Relaxed structures: P-421c Pd4S(110) on P-6m2 WC(10-11)

1 cell of Pd4S(110) on 4 of WC(10-11), with [001] along [1-210]; the film is strained by +4.3% and +3.8% in the plane and −4.4% along its normal. The learned potential PET-MAD placed the film on the substrate, for up to three pairs of terminations. DFT then relaxed up to 6 Å on each side of the interface, with the rest of the substrate held and the rest of the film rigid, and the same atoms of each slab alone.

The interface (28 C, 32 Pd, 8 S and 28 W atoms), relaxed in r2SCAN+rVV10:
96
Lattice="-5.8098 0 0 0 -7.5774 0 0 0 40.32" pbc="T T F"
C -2.908 -4.632 7.428
C -0.003 -4.632 7.428
C -4.36 -0.844 7.428
C -1.455 -0.844 7.428
W -4.355 -6.181 7.714
W -1.45 -6.181 7.714
W -5.808 -2.392 7.714
W -2.903 -2.392 7.714
C -2.905 -6.72 9.27
C -0.001 -6.72 9.27
C -4.358 -2.931 9.27
C -1.453 -2.931 9.27
W -2.906 -4.554 9.563
W -0.001 -4.554 9.563
W -4.358 -0.765 9.563
W -1.453 -0.765 9.563
C -4.359 -5.065 11.166
C -1.454 -5.065 11.166
C -2.906 -1.276 11.166
C -0.001 -1.276 11.166
W -2.905 -6.676 11.47
W 0 -6.676 11.47
W -4.357 -2.887 11.47
W -1.452 -2.887 11.47
C -4.357 -7.184 13.049
C -1.453 -7.184 13.049
C -2.905 -3.395 13.049
C 0 -3.395 13.049
W -4.357 -5.011 13.362
W -1.453 -5.011 13.362
W -2.905 -1.223 13.362
W 0 -1.223 13.362
C -5.809 -5.521 14.934
C -2.905 -5.52 14.934
C -4.357 -1.728 14.934
C -1.453 -1.728 14.935
W -4.356 -7.135 15.238
W -1.453 -7.135 15.241
W -2.905 -3.341 15.236
W 0 -3.341 15.237
C -4.357 -3.856 16.81
C -1.453 -3.852 16.806
C -5.807 -0.058 16.842
C -2.903 -0.052 16.843
W -5.805 -5.478 17.109
W -2.902 -5.475 17.116
W -4.36 -1.666 17.125
W -1.455 -1.668 17.131
C -2.925 -2.194 18.619
C -4.353 -5.976 18.677
C -1.428 -5.981 18.714
C 0.001 -2.216 18.674
W -4.351 -3.798 18.941
W -1.471 -3.798 18.921
W -2.915 -7.551 19.035
W -5.798 -0.016 19.014
Pd -0.143 -5.433 20.577
Pd -2.89 -2.269 20.693
Pd -2.928 -5.268 20.844
Pd -5.806 -2.376 20.805
Pd -4.4 -0.074 21.447
Pd -1.488 -0.023 21.476
S -4.789 -5.597 22.601
S -1.86 -2.04 22.698
Pd -1.027 -4.138 22.844
Pd -3.958 -3.491 22.887
Pd -2.888 -6.19 23.797
Pd -5.779 -1.416 23.797
Pd -0.066 -6.21 24.47
Pd -2.995 -1.419 24.491
Pd -4.119 -4.114 25.523
Pd -1.219 -3.537 25.525
S -1.961 -5.72 25.916
S -4.872 -1.932 25.917
Pd -4.128 -7.329 26.311
Pd -1.22 -0.327 26.312
Pd -0.104 -5.309 27.384
Pd -3.014 -2.342 27.386
Pd -3.01 -5.313 27.921
Pd -0.105 -2.345 27.921
Pd -1.095 -7.236 29.002
Pd -4 -0.41 29.001
S -4.851 -5.894 29.345
S -1.945 -1.754 29.341
Pd -1.539 -3.936 29.81
Pd -4.441 -3.715 29.81
Pd -2.981 -6.139 30.812
Pd -0.077 -1.508 30.808
Pd -0.162 -5.818 31.337
Pd -3.069 -1.822 31.336
Pd -3.926 -4.179 32.606
Pd -1.022 -3.459 32.606
Pd -4.231 -7.396 32.888
S -2.056 -5.603 32.873
S -4.965 -2.031 32.874
Pd -1.326 -0.242 32.883

The strained slab of P-421c Pd4S(110) alone (32 Pd and 8 S atoms), relaxed in r2SCAN+rVV10:
40
Lattice="-5.8098 0 0 0 -7.5774 0 0 0 25.6" pbc="T T F"
Pd -0.13 -4.763 6.716
Pd -3.03 -2.77 6.715
Pd -2.848 -5.422 7.105
Pd -5.752 -2.111 7.103
Pd -0.895 -7.133 7.949
Pd -3.799 -0.401 7.95
S -4.726 -5.893 8.249
S -1.82 -1.641 8.251
Pd -1.566 -3.845 8.932
Pd -4.47 -3.689 8.93
Pd -2.788 -6.167 9.915
Pd -5.694 -1.369 9.913
Pd -5.672 -5.974 10.39
Pd -2.768 -1.558 10.391
Pd -3.838 -4.056 11.491
Pd -0.938 -3.478 11.492
S -1.68 -5.662 11.884
S -4.591 -1.874 11.884
Pd -3.847 -7.271 12.278
Pd -0.938 -0.268 12.28
Pd -5.633 -5.25 13.351
Pd -2.732 -2.283 13.354
Pd -2.729 -5.254 13.888
Pd -5.634 -2.286 13.889
Pd -0.814 -7.178 14.969
Pd -3.719 -0.352 14.969
S -4.57 -5.836 15.312
S -1.663 -1.696 15.309
Pd -1.258 -3.878 15.778
Pd -4.159 -3.656 15.778
Pd -2.7 -6.081 16.779
Pd -5.606 -1.449 16.776
Pd -5.691 -5.76 17.305
Pd -2.788 -1.764 17.303
Pd -3.644 -4.121 18.574
Pd -0.74 -3.4 18.573
S -1.775 -5.545 18.84
S -4.684 -1.973 18.841
Pd -3.95 -7.338 18.856
Pd -1.045 -0.184 18.85

The interface (28 C, 32 Pd, 8 S and 28 W atoms), relaxed in r2SCAN+rVV10:
96
Lattice="-5.8098 0 0 0 -7.5774 0 0 0 40.32" pbc="T T F"
C -2.908 -4.632 7.337
C -0.003 -4.632 7.337
C -4.36 -0.844 7.337
C -1.455 -0.844 7.337
W -4.355 -6.181 7.623
W -1.45 -6.181 7.623
W -5.808 -2.392 7.623
W -2.903 -2.392 7.623
C -2.905 -6.72 9.18
C -0.001 -6.72 9.18
C -4.358 -2.931 9.18
C -1.453 -2.931 9.18
W -2.906 -4.554 9.472
W -0.001 -4.554 9.472
W -4.358 -0.765 9.472
W -1.453 -0.765 9.472
C -4.359 -5.065 11.075
C -1.454 -5.065 11.075
C -2.906 -1.276 11.075
C -0.001 -1.276 11.075
W -2.905 -6.676 11.379
W 0 -6.676 11.379
W -4.357 -2.887 11.379
W -1.452 -2.887 11.379
C -4.357 -7.184 12.958
C -1.453 -7.184 12.958
C -2.905 -3.395 12.958
C 0 -3.395 12.958
W -4.357 -5.011 13.272
W -1.453 -5.011 13.272
W -2.905 -1.223 13.272
W 0 -1.223 13.272
C -2.905 -5.513 14.838
C 0 -5.512 14.835
C -4.36 -1.724 14.843
C -1.453 -1.726 14.846
W -4.358 -7.135 15.146
W -1.452 -7.136 15.147
W -2.907 -3.337 15.153
W -0.001 -3.337 15.153
C -4.356 -3.826 16.735
C -1.462 -3.825 16.734
C -2.901 -0.053 16.718
C -0.004 -0.051 16.745
W -2.906 -5.467 17.016
W -0.001 -5.463 17.007
W -4.361 -1.674 17.052
W -1.453 -1.671 17.059
C -4.365 -5.958 18.511
C -1.433 -5.938 18.506
C -2.915 -2.178 18.571
C -0.008 -2.192 18.588
W -5.761 -7.523 18.919
W -2.922 -7.54 18.872
W -4.401 -3.812 18.917
W -1.455 -3.821 18.907
Pd -5.807 -2.27 20.715
Pd -2.929 -2.042 20.705
Pd -0.104 -5.343 20.767
S -2.973 -4.477 20.802
S -1.436 -0.071 20.836
Pd -3.656 -6.714 21.407
Pd -1.533 -3.743 22.572
Pd -4.412 -4.129 22.745
Pd -4.446 -1.369 22.821
Pd -1.384 -0.937 22.962
Pd -5.31 -6.64 23.883
Pd -2.439 -5.893 23.954
S -0.293 -4.562 24.326
S -3.194 -0.413 24.434
Pd -2.907 -2.682 24.816
Pd -0.056 -2.385 24.893
Pd -4.268 -4.792 25.865
Pd -1.358 -0.181 25.862
Pd -1.359 -4.794 26.4
Pd -4.264 -0.185 26.399
Pd -5.373 -2.775 27.474
Pd -2.474 -2.198 27.475
S -3.216 -4.381 27.867
S -0.317 -0.593 27.867
Pd -2.474 -6.565 28.263
Pd -5.382 -5.99 28.261
Pd -1.407 -4.095 29.379
Pd -4.317 -0.877 29.38
Pd -4.32 -3.863 29.84
Pd -1.416 -1.115 29.841
Pd -0.166 -6.358 30.822
Pd -3.072 -6.197 30.824
S -0.429 -4.161 31.512
S -3.332 -0.819 31.513
Pd -2.394 -2.908 31.816
Pd -5.299 -2.072 31.815
Pd -4.352 -4.613 32.664
Pd -1.447 -0.362 32.661
Pd -4.583 -7.244 33.003
Pd -1.68 -5.307 33.006

The strained slab of P-421c Pd4S(110) alone (32 Pd and 8 S atoms), relaxed in r2SCAN+rVV10:
40
Lattice="-5.8098 0 0 0 -7.5774 0 0 0 25.6" pbc="T T F"
S -3.371 -4.446 6.743
S -0.466 -0.433 6.744
Pd -5.582 -2.653 6.766
Pd -2.678 -2.225 6.763
Pd -2.345 -6.609 7.097
Pd -5.251 -5.847 7.096
Pd -1.503 -4.234 8.316
Pd -4.406 -0.644 8.317
Pd -4.268 -3.874 8.83
Pd -1.364 -1.008 8.829
Pd -5.737 -6.358 9.834
Pd -2.832 -6.1 9.836
S -0.343 -4.16 10.274
S -3.246 -0.722 10.274
Pd -2.385 -2.809 10.664
Pd -5.29 -2.074 10.661
Pd -4.286 -4.745 11.713
Pd -1.377 -0.135 11.711
Pd -1.377 -4.748 12.248
Pd -4.282 -0.139 12.248
Pd -5.392 -2.729 13.322
Pd -2.492 -2.151 13.324
S -3.234 -4.335 13.715
S -0.335 -0.547 13.716
Pd -2.492 -6.519 14.111
Pd -5.4 -5.944 14.11
Pd -1.426 -4.049 15.227
Pd -4.335 -0.831 15.228
Pd -4.339 -3.817 15.688
Pd -1.434 -1.069 15.689
Pd -0.184 -6.312 16.67
Pd -3.091 -6.151 16.672
S -0.447 -4.114 17.361
S -3.35 -0.772 17.361
Pd -2.412 -2.862 17.664
Pd -5.318 -2.026 17.663
Pd -4.37 -4.567 18.512
Pd -1.465 -0.316 18.51
Pd -4.601 -7.198 18.852
Pd -1.698 -5.261 18.855
